Relaxed structures from a DFT study of P on O's site in Ta2O5 (C2/c)

They can include metastable forms and reference structures, such as a clean host or a free molecule. Learned potentials proposed many of the starting structures, and made any amorphous part.

A periodic cell (O119PTa48, atomic moments summing to 0.7 μB), relaxed in r2SCAN:
168
Lattice="-12.8228 0 -0.0563 -3.7247 7.3006 -10.7666 -3.7247 -7.3006 -10.7666" pbc="T T T"
O -17.817 -0.345 -20.898
O -7.783 0.486 -20.185
O -10.588 -0.358 -19.545
O -13.087 0.273 -19.003
O -15.998 -0.269 -18.736
O -12.091 -2.089 -18.175
O -18.513 0.358 -18.207
Ta -10.26 -1.228 -17.604
Ta -16.661 1.227 -17.626
O -8.481 -0.562 -17.545
O -14.88 1.934 -17.521
Ta -6.684 -1.205 -17.413
Ta -13.094 1.242 -17.436
O -17.655 -2.089 -16.892
O -11.239 0.358 -16.854
O -17.776 2.744 -16.894
P -8.094 2.124 -16.407
O -7.351 -2.713 -16.299
O -13.74 -0.247 -16.3
O -9.777 2.557 -16.199
O -16.653 0.269 -16.052
O -10.249 -2.167 -16.018
O -12.748 -2.78 -15.484
O -6.315 -0.409 -15.463
O -12.656 2.16 -15.541
Ta -17.358 3.61 -14.95
Ta -10.906 -3.671 -14.902
O -15.535 -1.957 -14.851
Ta -17.315 -1.242 -14.936
Ta -10.91 1.126 -14.907
O -15.555 2.933 -14.877
O -9.129 -4.37 -14.806
Ta -13.78 3.639 -14.763
Ta -7.351 -3.665 -14.723
Ta -13.775 -1.246 -14.744
O -9.208 0.374 -14.649
Ta -7.362 1.02 -14.556
O -11.923 -0.346 -14.153
O -11.931 4.547 -14.181
O -5.503 -2.789 -14.143
O -5.522 2.069 -14.134
O -14.431 0.276 -13.653
O -14.43 -4.595 -13.648
O -7.997 -2.153 -13.598
O -14.436 5.134 -13.645
O -8.021 2.61 -13.495
O -17.315 -5.14 -13.372
O -17.329 -0.265 -13.37
O -10.894 2.227 -13.42
O -17.33 4.586 -13.388
O -10.907 -2.698 -13.335
O -7.008 -4.524 -12.78
O -13.419 -2.083 -12.809
O -13.413 2.784 -12.836
O -7.005 5.208 -12.796
O -6.982 0.306 -12.596
Ta -11.565 3.681 -12.254
Ta -11.582 -6.061 -12.222
Ta -5.163 -3.637 -12.2
O -16.212 -2.924 -12.168
Ta -11.573 -1.206 -12.203
Ta -5.152 1.256 -12.19
O -16.197 1.952 -12.163
Ta -5.172 6.086 -12.211
Ta -8.032 -6.068 -12.053
O -9.805 -5.355 -12.136
Ta -14.439 -3.635 -12.075
O -9.803 -0.507 -12.073
Ta -14.421 1.246 -12.082
O -9.8 4.395 -12.138
Ta -14.44 6.101 -12.07
Ta -8.04 -1.246 -11.984
Ta -8.029 3.672 -12.025
O -12.596 -4.517 -11.492
O -12.582 0.352 -11.502
O -12.596 5.215 -11.493
O -6.174 -2.101 -11.432
O -6.162 2.787 -11.444
O -15.1 -5.151 -10.984
O -15.09 -0.254 -10.982
O -15.107 4.598 -10.959
O -8.712 -2.746 -10.915
O -8.69 2.177 -10.885
O -8.699 7.027 -10.934
O -11.581 -7.026 -10.653
O -5.162 -4.624 -10.652
O -11.564 2.697 -10.693
O -11.576 -2.172 -10.64
O -5.119 0.297 -10.596
O -5.172 5.139 -10.629
O -7.693 -5.225 -10.105
O -14.089 -2.774 -10.131
O -7.672 -0.369 -10.057
O -14.076 2.097 -10.137
O -7.676 4.524 -10.075
Ta -12.231 1.215 -9.552
Ta -5.841 -6.13 -9.542
Ta -12.275 -3.668 -9.536
Ta -5.795 -1.187 -9.534
Ta -5.834 3.625 -9.513
Ta -12.258 6.067 -9.547
Ta -15.116 -6.089 -9.394
O -10.498 -4.402 -9.443
O -4.033 -1.93 -9.443
Ta -15.089 -1.203 -9.399
O -10.465 0.489 -9.442
O -4.054 2.929 -9.418
Ta -15.1 3.629 -9.39
O -10.482 5.364 -9.446
Ta -8.703 6.065 -9.363
Ta -8.736 -3.716 -9.344
Ta -8.689 1.189 -9.342
O -13.265 -5.222 -8.803
O -6.859 -2.769 -8.81
O -13.245 -0.326 -8.831
O -6.847 2.079 -8.768
O -13.262 4.52 -8.811
O -2.913 -4.528 -8.304
O -9.355 -2.181 -8.233
O -2.955 0.313 -8.243
O -9.361 2.69 -8.222
O -2.939 5.13 -8.214
O -5.862 -5.097 -8.031
O -12.262 -2.704 -7.971
O -12.238 2.179 -7.982
O -5.834 -0.263 -7.939
O -5.856 4.57 -7.934
O -14.744 -1.979 -7.476
O -8.338 -4.518 -7.412
O -8.341 0.337 -7.392
O -14.753 2.784 -7.441
Ta -6.505 -3.506 -6.984
O -4.766 -2.777 -6.867
Ta -12.931 -1.188 -6.859
Ta -12.917 3.67 -6.857
O -11.142 -0.474 -6.783
Ta -6.505 1.241 -6.824
O -11.141 4.382 -6.759
Ta -2.965 -3.563 -6.723
Ta -9.39 -1.19 -6.671
Ta -2.955 1.244 -6.652
O -4.732 1.95 -6.728
Ta -9.373 3.662 -6.662
O -7.531 -2.129 -6.065
O -13.936 0.361 -6.123
O -7.525 2.779 -6.081
O -10.057 -2.687 -5.561
O -10.04 2.16 -5.552
O -3.62 -0.264 -5.54
O -12.939 -2.189 -5.318
O -6.506 0.262 -5.26
O -12.917 2.704 -5.288
O -2.609 -2.764 -4.724
O -9.016 -0.348 -4.731
O -2.609 2.093 -4.696
Ta -13.594 1.2 -4.175
O -5.401 -1.958 -4.065
Ta -7.172 -1.225 -4.131
O -11.816 0.487 -4.084
Ta -3.628 -1.235 -3.97
Ta -10.042 1.191 -3.984
O -1.789 -0.345 -3.387
O -8.198 2.084 -3.405
O -4.307 0.268 -2.856
O -7.172 -0.266 -2.564
O -9.692 0.344 -2.044
O -12.493 -0.503 -1.407
O -2.467 0.337 -0.712

A periodic cell (O119PTa48, charge +2, atomic moments summing to 0.8 μB), relaxed in r2SCAN:
168
Lattice="-12.8228 0 -0.0563 -3.7247 7.3006 -10.7666 -3.7247 -7.3006 -10.7666" pbc="T T T"
O -17.822 -0.333 -20.877
O -7.791 0.481 -20.158
O -10.585 -0.34 -19.542
O -13.131 0.275 -19.057
O -15.974 -0.268 -18.731
O -12.065 -2.082 -18.195
O -18.482 0.297 -18.19
Ta -10.236 -1.169 -17.593
Ta -16.66 1.222 -17.616
Ta -6.654 -1.287 -17.487
Ta -13.136 1.2 -17.473
O -14.905 1.944 -17.525
O -8.423 -0.523 -17.444
O -17.627 -2.123 -16.921
O -11.322 0.344 -16.9
O -17.68 2.78 -16.832
O -7.337 -2.777 -16.33
O -13.795 -0.285 -16.337
O -10.232 -2.185 -16.056
O -16.655 0.241 -16.051
O -10.236 2.684 -15.998
O -12.732 -2.779 -15.508
O -6.31 -0.556 -15.546
O -12.82 2.098 -15.513
Ta -17.257 -1.295 -14.976
O -9.467 0.278 -14.961
Ta -17.191 3.798 -14.951
Ta -10.893 -3.674 -14.92
Ta -11.101 1.284 -14.914
P -7.101 2.22 -14.941
O -9.107 -4.356 -14.79
O -15.513 -2.01 -14.826
Ta -13.751 -1.248 -14.76
O -15.508 2.933 -14.835
Ta -7.307 -3.732 -14.746
Ta -13.761 3.718 -14.74
Ta -7.781 -0.139 -14.407
O -5.478 -2.812 -14.153
O -5.606 2.282 -14.233
O -11.907 4.531 -14.179
O -11.999 -0.335 -14.15
O -7.965 2.958 -13.803
O -7.902 -2.078 -13.654
O -14.481 0.25 -13.656
O -14.437 -4.613 -13.623
O -14.438 5.186 -13.647
O -17.443 -0.227 -13.456
O -17.299 -5.134 -13.364
O -10.893 -2.678 -13.367
O -10.9 2.166 -13.32
O -17.251 4.658 -13.338
O -7.01 -4.489 -12.77
O -13.423 -2.107 -12.803
O -13.411 2.787 -12.823
O -6.977 5.272 -12.758
O -7.087 0.376 -12.65
Ta -11.578 -6.064 -12.215
Ta -5.148 -3.637 -12.194
Ta -11.597 -1.217 -12.227
Ta -5.18 1.221 -12.183
O -16.235 1.932 -12.21
Ta -11.576 3.7 -12.228
Ta -5.157 6.152 -12.176
O -9.805 -5.341 -12.113
Ta -14.439 -3.643 -12.059
O -16.211 -2.908 -12.149
O -9.816 -0.52 -12.095
Ta -14.446 1.239 -12.109
O -9.778 4.37 -12.147
Ta -8.032 -6.028 -12.015
Ta -7.998 3.718 -12.033
Ta -14.439 6.14 -12.048
Ta -8.067 -1.274 -11.832
O -12.61 -4.529 -11.468
O -12.607 0.343 -11.51
O -6.177 2.795 -11.504
O -12.584 5.231 -11.493
O -6.178 -2.102 -11.424
O -15.123 -0.267 -10.982
O -8.66 2.158 -10.986
O -15.083 4.586 -10.994
O -15.133 -5.103 -10.894
O -8.75 -2.813 -10.91
O -8.686 7.035 -10.939
O -11.588 -2.184 -10.653
O -11.572 2.719 -10.668
O -11.581 -7.028 -10.648
O -5.161 -4.597 -10.615
O -5.165 0.26 -10.635
O -5.158 5.155 -10.625
O -14.079 2.064 -10.159
O -7.675 4.524 -10.152
O -7.679 -5.22 -10.069
O -14.092 -2.776 -10.109
O -7.685 -0.377 -10.046
Ta -12.223 1.196 -9.595
Ta -5.829 -6.094 -9.504
Ta -12.261 -3.67 -9.531
Ta -5.813 -1.271 -9.482
O -10.448 0.501 -9.485
O -4.051 2.906 -9.461
Ta -5.805 3.649 -9.521
O -10.465 5.357 -9.464
Ta -12.241 6.066 -9.535
O -10.494 -4.404 -9.399
O -4.046 -1.965 -9.388
Ta -15.1 -1.221 -9.416
Ta -8.687 1.25 -9.368
Ta -15.087 3.6 -9.437
Ta -8.693 6.073 -9.369
Ta -15.12 -6.099 -9.347
Ta -8.723 -3.726 -9.28
O -13.295 -5.202 -8.767
O -13.256 -0.349 -8.823
O -6.839 2.098 -8.8
O -13.26 4.51 -8.832
O -6.834 -2.796 -8.743
O -9.355 2.723 -8.27
O -2.971 5.102 -8.302
O -9.346 -2.161 -8.244
O -2.943 0.267 -8.232
O -2.984 -4.687 -8.034
O -12.25 -2.683 -7.971
O -12.232 2.138 -8.005
O -5.838 4.623 -7.965
O -5.84 -5.147 -7.915
O -5.815 -0.269 -7.939
O -14.745 2.773 -7.47
O -8.362 -4.537 -7.382
O -14.754 -2.077 -7.431
O -8.329 0.366 -7.432
Ta -12.86 -1.123 -6.915
Ta -12.892 3.629 -6.894
Ta -6.485 -3.645 -6.807
O -11.1 -0.445 -6.799
Ta -6.488 1.25 -6.844
O -4.714 1.96 -6.757
O -11.127 4.37 -6.79
Ta -9.322 -1.176 -6.683
Ta -2.944 1.236 -6.67
Ta -9.354 3.68 -6.677
Ta -2.864 -3.559 -6.579
O -4.7 -3.012 -6.607
O -7.503 -2.084 -6.091
O -13.918 0.355 -6.135
O -7.513 2.782 -6.103
O -10.025 -2.668 -5.568
O -10.023 2.176 -5.563
O -3.623 -0.235 -5.533
O -12.834 -2.093 -5.313
O -6.497 0.292 -5.268
O -12.899 2.695 -5.304
O -2.513 -2.64 -4.677
O -8.998 -0.33 -4.735
O -2.581 2.07 -4.705
Ta -7.154 -1.204 -4.15
Ta -13.548 1.202 -4.171
O -11.786 0.482 -4.087
O -5.381 -1.897 -4.046
Ta -10.017 1.21 -3.993
Ta -3.618 -1.159 -3.937
O -1.763 -0.307 -3.358
O -8.189 2.099 -3.402
O -4.283 0.33 -2.839
O -7.171 -0.255 -2.572
O -9.68 0.357 -2.038
O -12.473 -0.442 -1.367
O -2.455 0.378 -0.678

A periodic cell (O119PTa48, charge +5), relaxed in r2SCAN:
168
Lattice="-12.8228 0 -0.0563 -3.7247 7.3006 -10.7666 -3.7247 -7.3006 -10.7666" pbc="T T T"
O -17.812 -0.358 -20.908
O -7.773 0.457 -20.183
O -10.572 -0.344 -19.542
O -13.109 0.299 -19.039
O -15.976 -0.267 -18.761
O -18.483 0.321 -18.253
O -12.066 -2.074 -18.183
Ta -16.604 1.217 -17.667
Ta -10.215 -1.186 -17.607
Ta -6.604 -1.201 -17.5
O -14.871 1.958 -17.523
O -8.415 -0.502 -17.426
Ta -13.104 1.19 -17.415
O -17.719 -2.144 -16.885
O -11.266 0.344 -16.879
O -17.731 2.758 -16.853
O -13.775 -0.296 -16.345
O -16.581 0.219 -16.111
O -10.216 -2.145 -16.02
O -10.203 2.7 -16.003
O -7.464 -2.359 -15.921
O -6.209 -0.236 -15.585
O -12.735 -2.775 -15.508
O -12.746 2.083 -15.5
Ta -17.229 -1.264 -14.998
Ta -17.108 3.725 -14.964
Ta -10.909 -3.665 -14.924
O -9.258 0.381 -14.899
Ta -10.973 1.255 -14.914
P -7.033 2.706 -14.905
O -9.118 -4.378 -14.839
O -15.504 -1.993 -14.826
O -15.458 2.888 -14.839
Ta -13.685 3.7 -14.758
Ta -13.737 -1.226 -14.74
Ta -7.326 -3.828 -14.641
Ta -7.775 -0.668 -14.636
O -11.947 -0.336 -14.165
O -5.626 2.292 -14.188
O -11.9 4.525 -14.18
O -5.564 -2.705 -14.105
O -14.437 -4.598 -13.657
O -14.457 0.285 -13.677
O -7.996 2.883 -13.714
O -14.442 5.153 -13.672
O -8.167 -2.186 -13.511
O -17.362 -0.208 -13.48
O -17.36 -5.103 -13.407
O -10.917 -2.69 -13.359
O -17.257 4.648 -13.395
O -10.893 2.165 -13.319
O -7.133 0.096 -12.969
O -7.043 -4.489 -12.779
O -13.422 -2.085 -12.815
O -13.409 2.792 -12.813
O -7.004 5.245 -12.774
Ta -11.597 -6.078 -12.221
Ta -5.133 -3.613 -12.19
O -16.208 -2.899 -12.153
Ta -11.601 -1.208 -12.228
Ta -5.214 1.195 -12.246
O -16.29 1.915 -12.211
Ta -11.571 3.678 -12.228
Ta -5.157 6.125 -12.192
O -9.815 -5.345 -12.104
Ta -14.431 -3.642 -12.088
O -9.814 -0.518 -12.076
Ta -14.466 1.266 -12.124
O -9.787 4.382 -12.129
Ta -14.442 6.104 -12.081
Ta -8.072 -6.045 -11.93
Ta -8.024 3.73 -11.917
Ta -8.123 -1.303 -11.69
O -12.609 -4.52 -11.481
O -12.623 0.35 -11.507
O -6.221 2.742 -11.496
O -12.588 5.215 -11.496
O -6.228 -2.128 -11.403
O -15.128 -5.131 -10.974
O -15.139 -0.263 -11.037
O -8.697 2.149 -10.965
O -15.1 4.587 -10.976
O -8.784 -2.844 -10.88
O -8.703 7.01 -10.938
O -11.583 -7.039 -10.652
O -11.593 -2.172 -10.651
O -5.23 0.222 -10.702
O -5.166 5.107 -10.653
O -5.163 -4.61 -10.637
O -11.569 2.723 -10.648
O -14.095 2.063 -10.163
O -7.681 -5.228 -10.083
O -14.096 -2.776 -10.132
O -7.679 4.529 -10.121
O -7.708 -0.35 -10.048
Ta -12.229 1.206 -9.606
Ta -12.234 6.039 -9.562
Ta -5.801 -6.106 -9.514
Ta -12.26 -3.662 -9.548
Ta -5.794 -1.272 -9.472
Ta -15.098 -1.208 -9.48
O -10.467 0.496 -9.454
Ta -5.785 3.62 -9.515
Ta -15.096 -6.132 -9.438
O -10.495 -4.408 -9.381
O -4.039 -1.969 -9.404
O -4.047 2.877 -9.447
Ta -15.092 3.593 -9.425
O -10.46 5.349 -9.441
Ta -8.727 1.291 -9.309
Ta -8.704 6.094 -9.316
Ta -8.733 -3.753 -9.205
O -13.295 -5.203 -8.797
O -13.267 -0.355 -8.819
O -6.855 2.1 -8.791
O -13.282 4.512 -8.812
O -6.836 -2.785 -8.742
O -2.959 0.259 -8.277
O -9.388 2.756 -8.263
O -2.985 -4.653 -8.19
O -9.348 -2.155 -8.249
O -3.002 5.062 -8.217
O -12.267 -2.69 -7.967
O -12.255 2.131 -7.995
O -5.821 4.605 -7.959
O -5.831 -5.142 -7.936
O -5.815 -0.252 -7.947
O -14.773 -2.065 -7.49
O -14.762 2.745 -7.463
O -8.34 -4.535 -7.377
O -8.338 0.372 -7.426
Ta -12.84 -1.108 -6.946
Ta -12.917 3.607 -6.898
Ta -6.442 -3.638 -6.813
Ta -2.813 -3.567 -6.761
O -11.1 -0.469 -6.752
Ta -6.486 1.269 -6.838
O -11.162 4.375 -6.773
Ta -9.296 -1.188 -6.67
Ta -2.944 1.183 -6.697
O -4.702 1.944 -6.731
O -4.652 -3.032 -6.645
Ta -9.385 3.702 -6.647
O -7.499 -2.084 -6.099
O -13.907 0.365 -6.142
O -7.521 2.798 -6.105
O -10.024 -2.695 -5.586
O -10.029 2.168 -5.574
O -3.55 -0.319 -5.532
O -13.013 -2.122 -5.338
O -6.495 0.289 -5.268
O -12.923 2.696 -5.293
O -2.624 2.109 -4.75
O -9.001 -0.343 -4.735
O -2.771 -3.02 -4.553
Ta -7.153 -1.194 -4.153
Ta -13.534 1.185 -4.188
O -11.794 0.476 -4.068
O -5.392 -1.918 -4.037
Ta -10.011 1.211 -3.997
Ta -3.683 -1.086 -3.849
O -1.781 -0.343 -3.39
O -8.197 2.093 -3.412
O -4.329 0.37 -2.853
O -7.17 -0.257 -2.57
O -9.687 0.346 -2.046
O -12.479 -0.47 -1.384
O -2.459 0.353 -0.693

A periodic cell (O119PTa48, charge +4, atomic moments summing to 0.6 μB), relaxed in r2SCAN:
168
Lattice="-12.8228 0 -0.0563 -3.7247 7.3006 -10.7666 -3.7247 -7.3006 -10.7666" pbc="T T T"
O -17.813 -0.333 -20.889
O -7.777 0.478 -20.165
O -10.575 -0.336 -19.537
O -13.122 0.303 -19.04
O -15.969 -0.264 -18.738
O -12.059 -2.07 -18.184
O -18.473 0.307 -18.221
Ta -10.219 -1.174 -17.593
Ta -16.634 1.211 -17.635
Ta -6.638 -1.258 -17.512
O -14.891 1.954 -17.51
O -8.413 -0.502 -17.449
Ta -13.131 1.183 -17.416
O -17.651 -2.12 -16.902
O -11.295 0.345 -16.882
O -17.735 2.753 -16.827
O -13.787 -0.303 -16.334
O -7.372 -2.6 -16.178
O -16.598 0.231 -16.068
O -10.219 -2.169 -16.041
O -10.2 2.688 -15.991
O -6.233 -0.379 -15.602
O -12.723 -2.775 -15.502
O -12.781 2.094 -15.495
Ta -17.212 -1.285 -14.985
Ta -17.187 3.798 -14.982
Ta -10.875 -3.672 -14.916
O -9.369 0.31 -14.94
Ta -11.04 1.277 -14.91
O -9.09 -4.344 -14.782
O -15.494 -2.011 -14.801
P -7.105 2.246 -14.784
O -15.511 2.936 -14.849
Ta -7.28 -3.761 -14.717
Ta -13.724 -1.243 -14.733
Ta -13.751 3.721 -14.746
Ta -7.718 -0.329 -14.482
O -11.966 -0.336 -14.154
O -5.621 2.267 -14.163
O -11.902 4.532 -14.181
O -5.522 -2.746 -14.131
O -14.463 0.276 -13.675
O -8.005 2.904 -13.717
O -14.434 5.183 -13.655
O -14.428 -4.604 -13.637
O -8.022 -2.022 -13.582
O -17.417 -0.217 -13.467
O -17.33 -5.118 -13.387
O -10.893 -2.68 -13.358
O -17.259 4.656 -13.372
O -10.892 2.167 -13.315
O -7.026 -4.463 -12.773
O -13.408 -2.091 -12.799
O -7.127 0.265 -12.76
O -13.407 2.8 -12.823
O -6.981 5.245 -12.775
Ta -11.575 -6.064 -12.213
Ta -5.137 -3.636 -12.19
O -16.207 -2.905 -12.15
Ta -11.584 -1.216 -12.223
Ta -5.176 1.206 -12.182
O -16.249 1.92 -12.192
Ta -11.57 3.705 -12.238
Ta -5.155 6.141 -12.186
O -9.798 -5.346 -12.113
Ta -14.433 -3.646 -12.071
O -9.783 -0.534 -12.092
Ta -14.436 1.258 -12.126
O -9.774 4.387 -12.137
Ta -14.436 6.139 -12.056
Ta -8.035 -6.042 -12.007
Ta -8.006 3.756 -11.927
Ta -8.109 -1.345 -11.665
O -12.599 -4.517 -11.468
O -12.6 0.353 -11.514
O -6.189 2.761 -11.482
O -12.579 5.232 -11.493
O -6.209 -2.117 -11.399
O -15.12 -0.267 -11.029
O -8.667 2.163 -10.959
O -15.08 4.587 -10.994
O -15.121 -5.108 -10.924
O -8.786 -2.87 -10.88
O -8.68 7.032 -10.934
O -11.563 2.735 -10.665
O -11.573 -7.024 -10.642
O -5.154 -4.599 -10.619
O -11.573 -2.173 -10.646
O -5.184 0.226 -10.646
O -5.159 5.132 -10.64
O -14.074 2.062 -10.166
O -7.673 -5.226 -10.07
O -14.079 -2.767 -10.12
O -7.671 4.537 -10.12
O -7.695 -0.372 -10.033
Ta -12.206 1.22 -9.608
Ta -5.813 -6.098 -9.504
Ta -12.258 -3.661 -9.533
Ta -5.776 -1.285 -9.452
Ta -15.078 -1.196 -9.462
O -10.443 0.506 -9.473
O -4.033 2.89 -9.451
Ta -5.773 3.637 -9.508
Ta -12.233 6.063 -9.548
Ta -15.108 -6.098 -9.373
O -10.489 -4.415 -9.372
O -4.017 -1.97 -9.38
Ta -15.069 3.599 -9.441
O -10.458 5.364 -9.448
Ta -8.7 1.294 -9.317
Ta -8.7 6.11 -9.334
Ta -8.722 -3.789 -9.192
O -13.282 -5.193 -8.771
O -13.244 -0.34 -8.829
O -6.833 2.102 -8.788
O -13.264 4.516 -8.823
O -6.822 -2.798 -8.731
O -2.937 0.282 -8.271
O -9.367 2.751 -8.258
O -2.987 5.087 -8.288
O -9.324 -2.162 -8.248
O -2.959 -4.652 -8.094
O -12.248 -2.672 -7.969
O -12.232 2.143 -8.002
O -5.819 4.621 -7.957
O -5.829 -5.143 -7.918
O -5.801 -0.266 -7.928
O -14.743 -2.039 -7.479
O -14.744 2.775 -7.466
O -8.348 -4.542 -7.36
O -8.317 0.373 -7.426
Ta -12.809 -1.083 -6.94
Ta -12.897 3.626 -6.892
Ta -6.435 -3.641 -6.798
O -11.066 -0.435 -6.78
Ta -6.477 1.265 -6.831
O -11.134 4.379 -6.774
Ta -2.8 -3.497 -6.672
Ta -9.279 -1.191 -6.677
Ta -2.936 1.222 -6.696
O -4.699 1.964 -6.747
O -4.657 -3.018 -6.616
Ta -9.36 3.705 -6.646
O -7.485 -2.086 -6.092
O -13.9 0.371 -6.144
O -7.505 2.792 -6.097
O -10.021 -2.676 -5.579
O -3.583 -0.262 -5.551
O -10.014 2.177 -5.565
O -12.887 -2.092 -5.338
O -6.485 0.296 -5.26
O -12.907 2.701 -5.296
O -2.593 -2.762 -4.691
O -8.985 -0.335 -4.734
O -2.6 2.095 -4.731
Ta -13.529 1.189 -4.182
Ta -7.145 -1.196 -4.141
O -11.779 0.483 -4.076
O -5.375 -1.908 -4.048
Ta -9.998 1.213 -3.994
Ta -3.622 -1.159 -3.938
O -1.758 -0.326 -3.384
O -8.181 2.098 -3.404
O -4.273 0.326 -2.845
O -7.161 -0.258 -2.56
O -9.673 0.358 -2.039
O -12.474 -0.452 -1.376
O -2.446 0.371 -0.684

A periodic cell (O119PTa48, charge +7), relaxed in r2SCAN:
168
Lattice="-12.8228 0 -0.0563 -3.7247 7.3006 -10.7666 -3.7247 -7.3006 -10.7666" pbc="T T T"
O -7.775 0.499 -20.2
O -10.584 -0.299 -19.565
O -13.101 0.261 -19.028
O -16.093 -0.246 -18.811
O -18.639 0.437 -18.263
O -12.088 -2.11 -18.198
Ta -16.662 1.21 -17.67
Ta -10.419 -1.348 -17.615
O -14.897 1.921 -17.555
Ta -6.56 -1.28 -17.398
O -8.662 -0.049 -17.394
Ta -13.119 1.162 -17.432
P -8.794 1.487 -17.274
O -17.715 -2.054 -16.943
O -11.319 0.251 -16.856
O -17.801 2.773 -16.869
O -7.468 1.99 -16.663
O -9.89 2.241 -16.429
O -7.501 -2.584 -16.317
O -13.794 -0.255 -16.299
O -16.701 0.27 -16.096
O -10.256 -2.173 -16.005
O -12.562 2.118 -15.563
O -12.772 -2.791 -15.504
O -6.348 -0.304 -15.472
Ta -17.162 3.559 -14.962
Ta -10.951 -3.71 -14.9
O -15.588 -1.954 -14.869
Ta -17.344 -1.197 -14.898
Ta -10.952 1.061 -14.876
O -15.443 2.855 -14.89
O -9.152 -4.36 -14.815
Ta -7.403 -3.624 -14.75
O -9.073 0.505 -14.801
Ta -13.652 3.641 -14.805
Ta -13.827 -1.294 -14.744
Ta -7.303 1.077 -14.443
O -5.544 -2.736 -14.164
O -5.494 2.084 -14.162
O -11.9 4.537 -14.189
O -11.912 -0.389 -14.145
O -14.445 5.098 -13.753
O -14.407 0.262 -13.662
O -7.983 2.759 -13.702
O -14.477 -4.636 -13.612
O -8.04 -2.143 -13.593
O -17.365 -5.117 -13.36
O -10.849 2.186 -13.438
O -17.267 4.542 -13.398
O -10.945 -2.744 -13.321
O -17.325 -0.221 -13.349
O -13.352 2.765 -12.857
O -7.051 -4.469 -12.787
O -13.456 -2.108 -12.814
O -7.005 5.254 -12.803
O -7.034 0.343 -12.739
Ta -5.118 6.024 -12.285
Ta -11.659 -6.061 -12.203
Ta -5.187 -3.609 -12.21
O -16.249 -2.897 -12.178
Ta -11.591 -1.273 -12.2
Ta -5.043 1.337 -12.182
O -16.138 2.023 -12.181
Ta -11.537 3.649 -12.246
Ta -14.445 6.004 -12.161
O -9.884 -5.271 -12.104
Ta -14.496 -3.644 -12.052
O -9.837 -0.521 -12.114
Ta -14.361 1.236 -12.104
Ta -8.008 3.679 -12.074
O -9.772 4.381 -12.148
Ta -8.14 -5.916 -12.016
Ta -8.096 -1.302 -11.952
O -12.6 0.315 -11.485
O -6.148 2.811 -11.488
O -12.564 5.189 -11.501
O -12.668 -4.541 -11.448
O -6.202 -2.063 -11.447
O -15.141 -0.237 -11.008
O -8.654 2.167 -10.975
O -15.087 4.554 -11.009
O -8.694 7.075 -10.986
O -15.183 -5.097 -10.864
O -8.747 -2.775 -10.9
O -11.548 2.665 -10.688
O -5.158 5.155 -10.661
O -11.616 -7.039 -10.641
O -5.194 -4.564 -10.608
O -11.587 -2.19 -10.6
O -5.108 0.346 -10.613
O -14.09 6.867 -10.231
O -7.676 -5.219 -10.089
O -14.12 -2.753 -10.128
O -7.677 -0.353 -10.099
O -14.067 2.084 -10.136
O -7.657 4.551 -10.127
Ta -5.819 -6.214 -9.772
Ta -5.789 -1.13 -9.586
Ta -12.221 1.171 -9.574
Ta -12.179 5.988 -9.586
Ta -15.009 -6.319 -9.488
Ta -12.346 -3.634 -9.528
O -10.452 0.482 -9.456
Ta -5.816 3.66 -9.524
O -10.431 5.337 -9.452
O -10.559 -4.42 -9.408
O -4.065 -1.941 -9.442
Ta -15.138 -1.169 -9.44
Ta -8.686 1.232 -9.384
O -4.058 2.941 -9.446
Ta -15.089 3.607 -9.417
Ta -8.663 6.103 -9.436
Ta -8.819 -3.74 -9.307
O -13.502 -5.149 -8.762
O -6.771 -2.828 -8.793
O -13.274 -0.366 -8.79
O -6.85 2.13 -8.781
O -13.269 4.51 -8.827
O -9.38 2.702 -8.264
O -9.297 -2.209 -8.207
O -2.963 0.283 -8.229
O -2.956 5.181 -8.244
O -12.236 2.131 -7.974
O -5.729 4.683 -7.958
O -5.443 -5.231 -7.885
O -12.321 -2.72 -7.936
O -5.865 -0.282 -7.946
O -14.838 -2.115 -7.465
O -14.776 2.794 -7.461
O -8.219 -4.574 -7.442
O -8.357 0.344 -7.426
Ta -6.591 -3.424 -7.02
Ta -12.925 -1.151 -6.87
Ta -12.902 3.6 -6.915
O -11.161 -0.476 -6.774
Ta -6.516 1.244 -6.841
O -11.165 4.39 -6.785
O -4.716 -3.005 -6.75
Ta -9.396 -1.138 -6.668
Ta -2.982 1.248 -6.653
O -4.749 1.956 -6.748
Ta -9.432 3.588 -6.651
Ta -2.886 -3.377 -6.332
O -7.473 -2.108 -6.057
O -13.957 0.349 -6.124
O -7.552 2.779 -6.094
O -9.983 -2.727 -5.618
O -10.086 2.128 -5.567
O -3.624 -0.267 -5.53
O -13.004 -2.209 -5.322
O -6.529 0.289 -5.254
O -12.952 2.732 -5.292
O -9.039 -0.366 -4.749
O -2.644 2.147 -4.718
O -2.705 -2.768 -4.622
Ta -13.623 1.243 -4.179
Ta -7.17 -1.157 -4.093
O -11.863 0.488 -4.095
O -5.416 -1.915 -4.034
Ta -10.094 1.177 -3.962
Ta -3.719 -1.045 -3.852
O -1.81 -0.328 -3.38
O -8.241 2.067 -3.399
O -4.385 0.408 -2.852
O -7.16 -0.241 -2.518
O -9.703 0.304 -2.062
O -12.46 -0.516 -1.437
O -2.422 0.347 -0.732
